Relaxed surfaces of Ba2SrTi2O7 (I4/mmm)

Miller indices refer to the conventional cell with roughly a = 4.0 Å, c = 21.4 Å. A slab's termination, or an adsorbate's site, needn't be the most stable one. Unless it was free, the lattice is the bulk crystal's, which may come from another functional.

A (001) slab (4 Ba, 14 O, 2 Sr and 4 Ti atoms), relaxed in r2SCAN+rVV10 with the first 14 atoms held:
24
Lattice="3.9522 0 0 0 3.9522 0 0 0 34.1709" pbc="T T F"
O 0 0 11.814
Sr 1.976 1.976 11.814
O 1.976 0 13.731
O 0 1.976 13.731
Ti 0 0 13.767
O 0 0 15.728
Ba 1.976 1.976 15.672
O 1.976 1.976 18.443
Ba 0 0 18.498
O 1.976 0 20.44
O 0 1.976 20.44
Ti 1.976 1.976 20.404
Sr 0 0 22.357
O 1.976 1.976 22.357
O 0 0 7.921
Ba 1.976 1.976 7.96
Ti 0 0 9.848
O 1.976 0 9.885
O 0 1.976 9.885
O 1.976 0 24.286
O 0 1.976 24.286
Ti 1.976 1.976 24.323
Ba 0 0 26.21
O 1.976 1.976 26.249
